Relaxed surfaces of Pt5Sn2 (P4/mmm)

Miller indices refer to the conventional cell with roughly a = 4.1 Å, c = 7.6 Å. A slab's termination, or an adsorbate's site, needn't be the most stable one. Unless it was free, the lattice is the bulk crystal's, which may come from another functional.

A (112) slab with CO added as an adsorbate (COPt20Sn8), relaxed in RPBE with the first 14 atoms held:
30
Lattice="5.7797 0 0 0 9.6305 0 0 0 21.3257" pbc="T T F"
Sn 2.89 6.046 5.835
Sn 2.89 1.226 5.877
Pt 0 6.102 5.926
Pt 1.396 3.651 5.996
Pt 4.383 3.651 5.996
Pt 1.471 8.493 6.055
Pt 4.308 8.493 6.055
Pt 1.45 1.841 8.141
Pt 4.329 1.841 8.141
Pt 2.89 4.333 8.346
Sn 0 4.433 8.288
Pt 1.456 6.831 8.333
Pt 4.323 6.831 8.333
Sn 0 9.172 8.254
Pt 1.442 0.292 10.483
Pt 4.337 0.292 10.483
Sn 2.89 2.698 10.544
Sn 2.89 7.568 10.546
Pt 0 2.769 10.585
Pt 1.441 5.249 10.691
Pt 4.339 5.249 10.691
Pt 1.435 8.211 12.752
Pt 4.345 8.211 12.752
Pt 2.89 0.977 12.871
Sn 0 5.899 12.95
Sn 0 0.976 12.97
Pt 1.463 3.473 12.973
Pt 4.317 3.473 12.973
C 2.89 3.776 14.389
O 2.89 4.039 15.541

A (112) slab with CO added as an adsorbate (COPt20Sn8), relaxed in RPBE with the first 14 atoms held:
30
Lattice="5.7797 0 0 0 9.6305 0 0 0 21.3257" pbc="T T F"
Sn 2.89 6.046 5.835
Sn 2.89 1.226 5.877
Pt 0 6.102 5.926
Pt 1.396 3.651 5.996
Pt 4.383 3.651 5.996
Pt 1.471 8.493 6.055
Pt 4.308 8.493 6.055
Pt 1.45 1.841 8.141
Pt 4.329 1.841 8.141
Pt 2.89 4.333 8.346
Sn 0 4.433 8.288
Pt 1.456 6.831 8.333
Pt 4.323 6.831 8.333
Sn 0 9.172 8.254
Pt 4.33 0.199 10.437
Pt 1.441 0.271 10.483
Sn 2.869 2.651 10.503
Pt 1.429 5.188 10.634
Sn 2.883 7.512 10.574
Pt 5.611 2.718 10.707
Pt 4.341 5.222 10.699
Pt 4.42 8.218 12.738
Pt 3.029 1.019 12.834
Pt 1.574 3.417 12.798
Pt 1.531 8.258 12.806
Sn 0.116 5.934 12.889
Sn 0.102 0.986 12.965
Pt 4.433 3.551 13.15
C 3.835 3.762 14.903
O 3.516 3.893 16.01
